Relaxed structures from a DFT study of interstitial H near the interface of SiO2 on Si(111)

They can include metastable forms and reference structures, such as a clean host or a free molecule. Learned potentials proposed many of the starting structures, and made any amorphous part.

A periodic cell (H7O85Si182, charge -1), relaxed in r2SCAN:
274
Lattice="11.5491 0 0 0 13.3358 0 -0.2515 0.7446 30.4363" pbc="T T T"
Si 9.562 3.643 0.545
Si 7.642 0.144 0.628
Si 11.494 0.301 0.666
Si 3.767 0.39 0.741
Si 2.001 3.463 0.661
Si 0.024 6.896 0.713
Si 3.761 6.94 0.723
Si 1.867 10.279 0.723
Si 5.612 10.342 0.681
Si 9.614 10.277 0.658
Si 5.698 3.597 0.772
Si 7.628 6.855 0.824
Si 7.666 2.439 1.328
Si 7.606 9.176 1.315
Si 11.497 2.529 1.397
Si 1.903 5.717 1.449
Si 9.613 5.811 1.491
Si 11.504 9.132 1.473
Si 3.767 9.154 1.519
Si 1.867 12.517 1.454
Si 5.672 12.534 1.483
Si 9.591 12.485 1.466
Si 5.67 5.812 1.552
Si 3.841 2.503 1.708
Si 7.66 2.465 3.732
Si 7.629 9.163 3.724
Si 11.493 2.5 3.781
Si 1.881 5.774 3.819
Si 9.593 5.806 3.838
Si 11.489 9.139 3.826
Si 1.86 12.494 3.818
Si 5.695 12.501 3.836
Si 9.576 12.483 3.817
Si 5.695 5.822 3.885
Si 3.785 9.152 3.86
Si 3.806 2.488 4.001
Si 1.839 1.369 4.641
Si 5.757 1.37 4.647
Si 9.571 1.377 4.581
Si 7.646 4.687 4.575
Si 11.501 4.695 4.631
Si 1.859 8.011 4.599
Si 9.541 8.046 4.584
Si 5.726 8.058 4.614
Si 3.775 11.383 4.632
Si 7.633 11.37 4.575
Si 11.49 11.367 4.61
Si 3.786 4.718 4.701
Si 9.564 1.373 6.949
Si 7.646 4.702 6.94
Si 7.639 11.364 6.944
Si 1.843 1.363 7
Si 5.737 1.365 6.995
Si -0.054 4.702 6.981
Si 3.788 4.713 7.031
Si 1.862 8.025 6.955
Si 9.551 8.043 6.957
Si 5.723 8.053 6.973
Si 3.78 11.377 6.99
Si 11.482 11.368 6.965
Si 9.559 3.593 7.743
Si 11.482 6.931 7.75
Si 1.847 10.246 7.748
Si 7.652 0.243 7.756
Si 11.464 0.248 7.775
Si 3.788 0.266 7.776
Si 1.856 3.59 7.783
Si 5.731 3.595 7.755
Si 3.791 6.941 7.767
Si 7.633 6.923 7.76
Si 5.714 10.271 7.765
Si 9.557 10.261 7.762
Si 3.785 0.265 10.145
Si 1.857 3.593 10.131
Si 5.736 3.595 10.101
Si 9.558 3.6 10.095
Si -0.056 6.933 10.112
Si 3.788 6.931 10.116
Si 7.63 6.93 10.13
Si 1.837 10.241 10.102
Si 5.713 10.269 10.124
Si 9.559 10.266 10.13
Si 7.639 13.578 10.111
Si 11.457 13.582 10.137
Si -0.085 2.482 10.889
Si 3.805 2.513 10.892
Si 7.651 2.464 10.884
Si 1.867 5.816 10.914
Si 5.698 5.805 10.912
Si 9.569 5.825 10.885
Si -0.084 9.14 10.944
Si 3.772 9.155 10.879
Si 7.638 9.16 10.919
Si 1.843 12.459 10.883
Si 5.713 12.484 10.932
Si 9.532 12.477 10.962
Si -0.083 2.484 13.234
Si 3.817 2.54 13.24
Si 7.663 2.461 13.234
Si 9.584 5.831 13.234
Si 3.762 9.154 13.22
Si 1.831 12.443 13.231
Si 1.877 5.815 13.278
Si 5.689 5.795 13.275
Si -0.098 9.131 13.324
Si 7.64 9.166 13.283
Si 5.708 12.486 13.301
Si 9.504 12.486 13.339
Si 1.885 1.369 13.85
Si 7.665 4.694 13.941
Si 5.716 1.402 14.028
Si -0.056 4.701 14.033
Si 5.693 8.045 13.954
Si 3.767 11.358 14.032
Si 9.568 1.387 14.126
Si 1.865 8.034 14.062
Si 9.512 8.012 14.139
Si 11.428 11.368 14.076
Si 3.768 4.727 14.191
Si 7.589 11.353 14.196
Si 1.919 1.345 16.134
Si 7.691 4.661 16.256
Si 5.683 8.047 16.27
Si 5.709 1.415 16.373
Si -0.029 4.713 16.383
Si 1.874 8.038 16.419
Si 3.732 11.346 16.381
Si 11.364 11.36 16.437
Si 9.591 1.41 16.522
Si 9.473 7.948 16.538
Si 3.764 4.735 16.642
Si 7.54 11.332 16.623
Si 3.79 13.587 17.041
Si 1.758 10.278 17.111
Si 0.053 13.621 17.07
Si 1.803 3.451 17.164
Si 5.795 3.646 17.164
Si 7.44 6.796 17.158
Si -0.046 6.926 17.188
Si 7.595 13.644 17.192
Si 9.607 3.681 17.261
Si 3.845 7.056 17.324
Si 5.547 10.157 17.291
Si 9.478 10.162 17.33
H 3.743 13.624 18.521
O 1.505 2.993 18.738
O 6.894 6.486 18.705
O 1.648 10.32 18.743
O 0.517 13.789 18.651
O 7.399 0.526 18.814
O 6.143 3.884 18.768
O 9.72 3.913 18.9
O 4.125 7.453 18.924
O 5.236 9.854 18.904
O 9.529 9.946 18.977
Si 0.162 6.826 19.521
Si 1.164 1.632 19.56
Si 6.541 5.193 19.654
H 1.21 5.849 19.895
Si 4.533 8.732 19.88
O 10.25 6.277 20.061
O 0.589 8.298 20.112
O 7.938 11.665 20.1
Si 9.503 4.832 20.237
Si 1.605 9.572 20.169
Si 7.999 13.274 20.184
O 2.498 1.072 20.272
Si 8.879 10.383 20.398
O 9.518 13.772 20.356
O 7.909 4.935 20.467
O 3.132 9.199 20.541
O 5.279 5.408 20.647
O 0.081 1.926 20.713
O 7.987 9.229 21.084
O 5.528 8.499 21.153
O 1.1 10.657 21.24
Si 10.611 0.904 21.447
O 10.035 10.756 21.439
O 7.179 13.807 21.43
O 4.738 1.38 21.512
O 10.088 4.171 21.565
Si 3.143 1.456 21.698
O -0.149 12.924 21.943
Si -0.132 11.312 22.037
O 2.668 2.949 22.116
Si 6.71 9.147 22.088
Si 5.149 5.52 22.265
Si 5.985 0.88 22.404
O 1.347 6.872 22.593
O 6.324 10.625 22.627
O 9.974 1.778 22.656
O 6.588 6.12 22.664
O 3.898 6.465 22.723
Si 10.386 3.342 22.91
O 2.645 13.765 22.852
O 5.042 4.092 22.999
H 0.574 7.273 22.998
O 0.386 3.421 23.246
O 5.522 12.96 23.276
O 6.516 2.006 23.402
Si 1.955 3.39 23.515
O 7.081 8.389 23.486
Si 2.523 6.361 23.595
O -0.02 10.856 23.567
Si 6.029 11.576 23.9
O 2.399 4.825 24.034
Si 6.984 6.861 24.036
Si 5.88 3.289 24.143
O 9.66 3.985 24.183
Si 2.26 0.708 24.414
O 2.307 2.298 24.646
O 7.136 4.167 24.613
O 8.4 6.325 24.658
O 0.743 13.579 24.66
O 4.813 11.042 24.813
O 2.287 10.888 24.94
O 7.317 11.805 24.867
H 9.85 13.098 24.906
O 2.372 7.164 25.002
Si 0.706 10.595 24.977
Si 8.555 4.737 25.07
O 5.75 6.578 25.066
O 0.571 9.029 25.294
O 4.889 2.947 25.353
O 3.301 13.251 25.361
Si 3.536 11.665 25.587
Si 11.108 13.075 25.647
Si 1.471 7.947 26.089
O 0.006 11.559 26.07
H 6.847 2.71 26.44
Si 7.531 12.033 26.467
O 8.932 4.556 26.634
Si 5.72 6.235 26.668
O 10.986 0.669 26.946
Si 5.426 3.112 26.947
O 0.346 7.134 26.949
O 8.928 11.322 26.899
O 7.53 13.592 26.86
O 5.899 4.724 27.129
O 6.969 7.148 27.135
O 2.47 8.611 27.178
O 3.742 11.438 27.178
O 4.334 6.782 27.282
O 6.355 11.292 27.265
O 3.85 3.311 27.598
O 1.602 1.933 27.772
O 10.88 3.181 27.783
O 10.628 9.386 27.768
Si 9.356 3.701 27.945
Si 0.026 1.734 27.999
O 9.437 7.073 27.99
Si 10.882 7.791 28.037
Si 3.763 8.087 28.006
O 4.901 9.23 28.009
Si 5.012 10.839 27.994
Si 7.247 1.336 28.053
Si 9.32 10.3 28.087
O 5.759 1.955 28.156
O 8.467 2.391 28.167
Si 7.952 7.66 28.264
O 8.078 9.274 28.305
Si 2.792 2.686 28.591
O 9.275 4.556 29.334
O 11.252 1.117 29.464
O 2.068 3.863 29.514
O -0.046 7.603 29.512
O 3.366 7.728 29.523
O 9.53 11.132 29.454
O 5.045 11.345 29.519
O 7.405 13.84 29.471
O 3.373 1.523 29.593
H 5.258 4.391 29.734
O 7.311 7.205 29.663
H 1.636 10.988 29.667

A periodic cell (H7O85Si182, charge -1), relaxed in r2SCAN:
274
Lattice="11.5491 0 0 0 13.3358 0 -0.2515 0.7446 30.4363" pbc="T T T"
Si 9.532 3.633 0.537
Si 7.585 0.23 0.619
Si 11.421 0.295 0.679
Si 1.943 3.459 0.728
Si 0.033 6.906 0.73
Si 3.746 6.93 0.722
Si 1.842 10.285 0.706
Si 5.6 10.349 0.672
Si 9.578 10.27 0.657
Si 3.764 0.402 0.758
Si 5.664 3.61 0.801
Si 7.613 6.857 0.849
Si 7.581 9.175 1.334
Si 7.636 2.48 1.386
Si 11.445 2.518 1.431
Si 1.834 12.531 1.417
Si 9.517 12.487 1.45
Si 1.891 5.721 1.489
Si 9.609 5.812 1.476
Si 11.482 9.146 1.477
Si 3.746 9.158 1.494
Si 5.659 12.538 1.49
Si 5.651 5.823 1.576
Si 3.81 2.51 1.737
Si 7.609 9.165 3.739
Si 7.636 2.481 3.776
Si 11.462 2.5 3.809
Si 1.866 5.778 3.849
Si 9.581 5.807 3.832
Si 11.47 9.148 3.829
Si 3.766 9.157 3.844
Si 1.837 12.504 3.794
Si 5.679 12.506 3.844
Si 9.533 12.487 3.809
Si 5.676 5.825 3.906
Si 3.783 2.493 4.028
Si 1.815 1.368 4.65
Si 9.544 1.374 4.601
Si 7.634 4.704 4.596
Si 11.481 4.699 4.647
Si 1.843 8.022 4.604
Si 9.526 8.047 4.586
Si 5.703 8.065 4.621
Si 3.75 11.388 4.62
Si 7.609 11.37 4.592
Si 11.464 11.381 4.595
Si 5.734 1.373 4.666
Si 3.771 4.723 4.725
Si 1.827 1.362 7.009
Si 5.721 1.366 7.011
Si 9.545 1.371 6.965
Si 7.633 4.71 6.957
Si 11.479 4.704 6.994
Si 1.849 8.032 6.961
Si 9.538 8.043 6.961
Si 5.705 8.057 6.98
Si 3.761 11.381 6.984
Si 7.622 11.366 6.958
Si 11.464 11.376 6.958
Si 3.775 4.716 7.051
Si 1.83 10.253 7.749
Si 7.634 0.243 7.771
Si 11.448 0.248 7.785
Si 3.772 0.266 7.786
Si 1.842 3.59 7.79
Si 5.718 3.598 7.768
Si 9.545 3.594 7.753
Si 3.776 6.947 7.778
Si 7.618 6.931 7.77
Si 11.47 6.935 7.757
Si 5.694 10.275 7.77
Si 9.545 10.263 7.763
Si 1.848 3.593 10.136
Si 5.726 3.596 10.113
Si 9.548 3.597 10.102
Si -0.064 6.934 10.119
Si 3.779 6.934 10.126
Si 7.62 6.932 10.139
Si 1.827 10.244 10.106
Si 5.701 10.271 10.129
Si 9.551 10.264 10.132
Si 7.628 13.577 10.124
Si 11.447 13.58 10.145
Si 3.775 0.264 10.155
Si 3.794 2.513 10.9
Si 7.64 2.465 10.893
Si 11.458 2.481 10.893
Si 1.86 5.816 10.92
Si 5.688 5.806 10.924
Si 9.559 5.823 10.887
Si 3.763 9.158 10.888
Si 7.627 9.163 10.924
Si 1.834 12.459 10.891
Si 5.704 12.482 10.944
Si -0.092 9.14 10.95
Si 9.522 12.475 10.967
Si -0.082 2.484 13.236
Si 3.809 2.539 13.249
Si 7.655 2.461 13.241
Si 9.579 5.822 13.233
Si 3.761 9.154 13.23
Si 1.827 12.441 13.238
Si 1.877 5.814 13.284
Si 5.684 5.793 13.287
Si -0.102 9.127 13.33
Si 7.635 9.165 13.289
Si 5.707 12.481 13.313
Si 9.498 12.481 13.342
Si 1.88 1.365 13.865
Si 5.708 1.4 14.032
Si -0.056 4.7 14.035
Si 7.66 4.692 13.953
Si 5.691 8.041 13.968
Si 3.763 11.359 14.04
Si 9.568 1.387 14.112
Si 1.865 8.033 14.068
Si 9.506 8 14.131
Si 11.424 11.367 14.077
Si 3.763 4.724 14.208
Si 7.59 11.348 14.215
Si 1.919 1.338 16.152
Si 7.689 4.653 16.269
Si 5.687 8.041 16.287
Si 5.704 1.411 16.374
Si -0.019 4.715 16.384
Si 1.881 8.036 16.424
Si 3.739 11.345 16.388
Si 11.369 11.355 16.434
Si 9.598 1.415 16.497
Si 9.468 7.919 16.521
Si 7.563 11.324 16.648
Si 3.765 4.73 16.663
Si 1.763 10.277 17.108
Si 0.042 13.619 17.075
Si 3.791 13.583 17.057
Si 1.8 3.443 17.181
Si 5.797 3.636 17.182
Si 7.431 6.778 17.188
Si -0.042 6.93 17.185
Si 7.608 13.652 17.168
Si 9.619 3.681 17.255
Si 3.849 7.054 17.345
Si 9.506 10.119 17.32
Si 5.556 10.159 17.295
H 3.742 13.626 18.538
O 0.459 0.463 18.665
O 1.487 2.983 18.75
O 6.882 6.459 18.729
O 1.629 10.325 18.736
O 7.443 0.591 18.783
O 6.144 3.866 18.781
O 9.761 3.911 18.888
O 4.131 7.457 18.942
O 5.227 9.864 18.901
O 9.617 9.8 18.952
Si 0.167 6.844 19.52
Si 1.126 1.63 19.581
Si 6.55 5.16 19.695
O 8.145 11.666 19.821
H 1.219 5.869 19.887
Si 4.528 8.748 19.889
O 10.255 6.289 20.045
O 0.589 8.31 20.132
Si 8.02 13.244 20.118
Si 9.534 4.829 20.226
Si 1.598 9.591 20.171
O 2.442 1.049 20.296
Si 8.945 10.358 20.323
O 9.445 0.553 20.466
O 7.946 4.906 20.456
O 3.123 9.218 20.535
O 0.061 1.94 20.741
O 5.329 5.341 20.728
O 7.949 9.32 21.037
O 5.515 8.559 21.168
O 1.108 10.697 21.23
O 7.037 13.422 21.334
O 4.707 1.209 21.431
O 10.054 10.739 21.413
Si 10.592 0.95 21.519
O 10.147 4.183 21.546
Si 3.147 1.4 21.706
Si -0.134 11.321 22.036
O 11.351 12.933 21.972
Si 6.694 9.249 22.07
O 2.777 2.911 22.166
Si 6.032 0.876 22.291
Si 5.272 5.426 22.372
O 1.457 6.791 22.588
O 6.288 10.738 22.586
O 6.677 6.19 22.654
O 10.047 1.844 22.757
O 4.005 6.405 22.787
O 6.706 2.18 22.869
Si 10.473 3.418 22.92
O 2.621 13.734 22.878
H 0.632 7.093 22.974
O 0.486 3.496 23.194
O 5.245 4.063 23.165
O 5.629 13.151 23.444
Si 2.04 3.384 23.539
O 7.104 8.501 23.459
Si 2.623 6.313 23.623
O -0.009 10.839 23.56
Si 6.046 11.669 23.892
Si 7.057 6.963 24.002
O 2.499 4.791 24.118
Si 6.243 3.067 24.231
O 9.793 4.152 24.169
Si 2.226 0.693 24.43
O 8.492 6.487 24.642
O 2.277 2.276 24.688
O 7.239 4.322 24.664
O 0.702 13.575 24.668
O 4.819 11.114 24.783
O 2.3 10.86 24.942
O 7.354 11.745 24.86
H 9.819 13.035 24.901
Si 8.667 4.893 25.044
O 2.401 7.144 25.015
Si 0.717 10.569 24.97
H 7.011 2.069 25.096
O 5.826 6.726 25.059
O 4.906 2.945 25.274
O 0.583 9.007 25.304
O 3.242 13.245 25.412
Si 3.534 11.666 25.585
Si 11.077 13.034 25.64
Si 1.491 7.925 26.089
O 0.013 11.53 26.066
Si 7.552 11.958 26.452
O 9.079 4.725 26.614
Si 5.753 6.251 26.607
Si 5.04 3.252 26.828
O 8.952 11.258 26.886
O 7.552 13.501 26.895
O 5.797 4.691 27.003
O 0.368 7.116 26.967
O 10.926 13.953 26.952
O 7.065 6.978 27.185
O 2.487 8.588 27.189
O 6.376 11.212 27.249
O 3.763 11.407 27.172
O 4.389 6.791 27.271
O 5.846 2.103 27.65
O 3.607 3.347 27.578
O 8.424 2.464 27.795
O 10.892 3.158 27.771
O 10.651 9.36 27.809
Si 7.252 1.382 27.906
O 1.534 1.783 27.917
Si 9.383 3.743 27.857
Si -0.066 1.672 28.022
Si 3.774 8.062 28.019
Si 5.026 10.817 27.995
O 9.497 7.038 28.133
Si 10.934 7.772 28.08
O 4.9 9.212 28.084
Si 9.321 10.25 28.086
Si 7.988 7.598 28.306
O 8.086 9.212 28.273
Si 2.672 2.651 28.667
O 9.217 4.449 29.322
O 7.26 0.795 29.427
O 11.054 1.105 29.478
O 0.052 7.608 29.541
O 3.364 7.649 29.522
O 9.476 11.104 29.451
O 5.081 11.379 29.506
O 3.491 1.59 29.602
O 1.964 3.82 29.574
O 7.286 7.202 29.694
H 1.6 10.983 29.65
H 5.251 4.374 29.757

A periodic cell (H7O85Si182, charge +1), relaxed in r2SCAN:
274
Lattice="11.5491 0 0 0 13.3358 0 -0.2515 0.7446 30.4363" pbc="T T T"
Si 9.512 3.642 0.572
Si 7.595 0.213 0.651
Si 11.41 0.296 0.718
Si 1.933 3.457 0.726
Si 0.015 6.916 0.726
Si 3.737 6.941 0.735
Si 1.832 10.286 0.713
Si 5.587 10.346 0.693
Si 9.566 10.269 0.658
Si 3.758 0.394 0.771
Si 5.654 3.61 0.803
Si 7.597 6.872 0.839
Si 7.571 9.182 1.348
Si 7.621 2.473 1.395
Si 11.434 2.526 1.44
Si 1.828 12.53 1.433
Si 1.877 5.725 1.475
Si 9.59 5.826 1.478
Si 11.47 9.15 1.481
Si 3.732 9.163 1.516
Si 5.653 12.536 1.502
Si 9.517 12.475 1.48
Si 5.643 5.827 1.573
Si 3.799 2.509 1.735
Si 7.626 2.481 3.788
Si 11.453 2.506 3.821
Si 1.855 5.782 3.843
Si 9.569 5.816 3.836
Si 7.6 9.17 3.753
Si 11.459 9.152 3.836
Si 1.829 12.508 3.811
Si 9.529 12.486 3.836
Si 5.668 5.83 3.906
Si 3.756 9.162 3.863
Si 5.673 12.51 3.859
Si 3.773 2.497 4.029
Si 9.535 1.378 4.61
Si 7.624 4.708 4.598
Si 11.471 4.707 4.647
Si 1.831 8.024 4.607
Si 5.694 8.067 4.628
Si 9.517 8.053 4.594
Si 3.743 11.393 4.632
Si 7.6 11.372 4.606
Si 11.46 11.381 4.611
Si 1.807 1.374 4.657
Si 5.722 1.377 4.674
Si 3.761 4.728 4.721
Si 1.819 1.369 7.017
Si 5.712 1.372 7.019
Si 9.538 1.377 6.975
Si 7.626 4.715 6.961
Si 11.472 4.712 6.997
Si 1.84 8.035 6.965
Si 9.53 8.049 6.969
Si 5.698 8.061 6.987
Si 3.755 11.386 6.995
Si 7.614 11.37 6.971
Si 11.459 11.379 6.971
Si 3.766 4.721 7.05
Si 7.627 0.249 7.777
Si 3.764 0.272 7.791
Si 11.442 0.254 7.791
Si 1.834 3.597 7.793
Si 5.711 3.604 7.769
Si 9.538 3.601 7.756
Si 7.611 6.936 7.773
Si 11.462 6.941 7.762
Si 3.767 6.951 7.779
Si 1.824 10.256 7.755
Si 5.686 10.279 7.777
Si 9.538 10.268 7.77
Si 7.622 0.247 10.131
Si 1.842 3.601 10.142
Si 5.721 3.603 10.115
Si 9.543 3.606 10.107
Si -0.07 6.941 10.124
Si 3.772 6.94 10.129
Si 7.615 6.939 10.142
Si 1.822 10.249 10.112
Si 5.694 10.275 10.138
Si 9.546 10.271 10.14
Si 3.768 0.271 10.159
Si 11.442 0.252 10.151
Si 3.79 2.52 10.899
Si 7.637 2.471 10.893
Si 11.452 2.488 10.895
Si 1.853 5.824 10.924
Si 5.683 5.813 10.92
Si 9.554 5.833 10.89
Si 3.756 9.162 10.892
Si 7.622 9.169 10.927
Si 1.829 12.465 10.893
Si 5.696 12.488 10.945
Si 11.453 9.147 10.954
Si 9.518 12.481 10.97
Si -0.087 2.489 13.24
Si 3.809 2.545 13.248
Si 7.656 2.466 13.242
Si 9.575 5.836 13.239
Si 3.754 9.158 13.235
Si 1.825 12.448 13.241
Si 1.871 5.823 13.289
Si 5.682 5.801 13.282
Si -0.104 9.136 13.335
Si 7.632 9.172 13.291
Si 5.698 12.487 13.315
Si 9.497 12.488 13.347
Si 1.879 1.373 13.86
Si 7.658 4.699 13.945
Si 5.71 1.405 14.03
Si -0.063 4.707 14.032
Si 5.687 8.048 13.963
Si 3.757 11.36 14.046
Si 9.565 1.39 14.12
Si 1.858 8.041 14.077
Si 9.504 8.015 14.14
Si 11.425 11.375 14.081
Si 3.762 4.731 14.195
Si 7.583 11.358 14.205
Si 1.923 1.35 16.146
Si 7.69 4.663 16.26
Si 5.685 8.046 16.281
Si 5.711 1.414 16.374
Si -0.03 4.715 16.382
Si 1.873 8.043 16.439
Si 3.729 11.344 16.397
Si 11.374 11.367 16.44
Si 9.598 1.411 16.512
Si 9.469 7.949 16.537
Si 3.768 4.736 16.644
Si 7.545 11.335 16.633
Si 3.796 13.586 17.047
Si 1.756 10.281 17.139
Si 0.057 13.627 17.079
Si 1.805 3.462 17.163
Si 5.797 3.641 17.165
Si 7.443 6.794 17.17
Si -0.053 6.927 17.188
Si 7.605 13.651 17.183
Si 9.61 3.676 17.25
Si 3.847 7.051 17.326
Si 5.551 10.159 17.295
Si 9.494 10.166 17.318
H 3.76 13.62 18.527
O 0.51 0.47 18.674
O 1.503 3.018 18.749
O 6.919 6.471 18.73
O 7.438 0.556 18.816
O 6.147 3.867 18.776
O 1.619 10.329 18.779
O 9.731 3.889 18.899
O 4.138 7.436 18.935
O 5.24 9.854 18.915
O 9.584 9.946 18.973
Si 0.164 6.808 19.514
Si 1.181 1.651 19.552
Si 6.564 5.169 19.655
H 1.221 5.837 19.883
Si 4.535 8.725 19.87
O 10.267 6.246 20.093
O 0.59 8.273 20.139
O 7.983 11.671 20.071
Si 9.518 4.801 20.23
Si 1.606 9.544 20.181
Si 8.039 13.277 20.161
O 2.534 1.106 20.26
Si 8.907 10.381 20.369
O 9.552 13.784 20.385
O 7.925 4.896 20.487
O 3.136 9.182 20.548
O 5.304 5.373 20.67
O 0.139 1.921 20.761
O 7.997 9.239 21.054
O 5.529 8.5 21.158
O 1.114 10.598 21.309
O 7.216 13.766 21.432
Si 10.659 0.894 21.456
O 4.787 1.42 21.524
O 10.034 10.754 21.457
O 10.113 4.109 21.553
Si 3.19 1.496 21.666
Si 6.719 9.173 22.046
Si -0.127 11.293 22.035
O -0.118 12.908 21.977
O 2.724 2.983 22.122
Si 5.189 5.529 22.272
Si 6.041 0.897 22.385
O 1.391 6.843 22.582
O 6.343 10.662 22.585
O 10.055 1.736 22.727
O 6.637 6.115 22.666
O 3.941 6.469 22.746
O 2.691 13.796 22.836
Si 10.436 3.329 22.908
H 0.56 7.155 22.945
O 5.106 4.128 23.085
O 0.433 3.414 23.286
O 5.564 13.015 23.315
O 6.625 2.037 23.355
Si 2.007 3.418 23.512
O 7.097 8.432 23.46
Si 2.56 6.369 23.599
O -0.06 10.913 23.61
Si 6.06 11.594 23.863
Si 7.019 6.91 24.003
Si 5.995 3.289 24.136
O 2.452 4.835 24.07
O 9.697 3.995 24.167
Si 2.388 0.752 24.39
O 8.426 6.345 24.611
H 10.03 13.453 24.562
O 2.404 2.329 24.653
O 0.83 13.646 24.71
O 7.215 4.082 24.803
O 4.848 11.048 24.784
O 7.355 11.797 24.844
Si 0.747 10.565 24.941
O 2.303 10.935 24.915
H 9.827 12.781 24.889
O 5.789 6.627 25.044
O 2.389 7.169 25.009
Si 8.634 4.786 25.065
O 0.597 9.027 25.291
O 5.04 2.817 25.352
O 3.355 13.258 25.369
Si 3.586 11.66 25.572
Si -0.113 13.091 25.83
Si 1.486 7.934 26.102
O 0.058 11.548 26.096
Si 7.526 12.002 26.452
O 9.061 4.701 26.622
Si 5.719 6.266 26.628
O 7.533 13.573 26.822
O 10.889 0.695 26.947
Si 5.071 3.24 26.915
O 8.954 11.339 26.866
O 5.764 4.7 27.014
O 0.344 7.144 26.954
O 7.039 7.004 27.151
O 2.479 8.617 27.182
O 3.758 11.427 27.16
O 4.353 6.806 27.265
O 6.354 11.28 27.251
O 3.599 3.285 27.553
O 5.899 2.128 27.733
O 8.474 2.438 27.785
O 10.902 3.212 27.805
O 10.626 9.396 27.757
O 1.519 1.767 27.895
Si 9.375 3.763 27.901
Si 7.296 1.37 27.963
Si 3.764 8.091 28.026
O 4.909 9.227 28.021
Si 5.017 10.833 28.009
Si -0.072 1.741 28.096
O 9.466 7.074 28.087
Si 10.905 7.808 28.069
Si 9.298 10.286 28.065
O 8.053 9.254 28.174
Si 7.961 7.641 28.277
Si 2.668 2.621 28.683
O 9.174 4.468 29.339
O 7.328 0.733 29.439
O 9.445 11.113 29.437
O 11.034 1.102 29.49
O 0.013 7.651 29.524
O 3.366 7.699 29.523
O 5.06 11.37 29.514
O 3.479 1.551 29.591
O 1.948 3.792 29.558
O 7.264 7.266 29.664
H 1.598 10.988 29.654
H 5.244 4.37 29.755
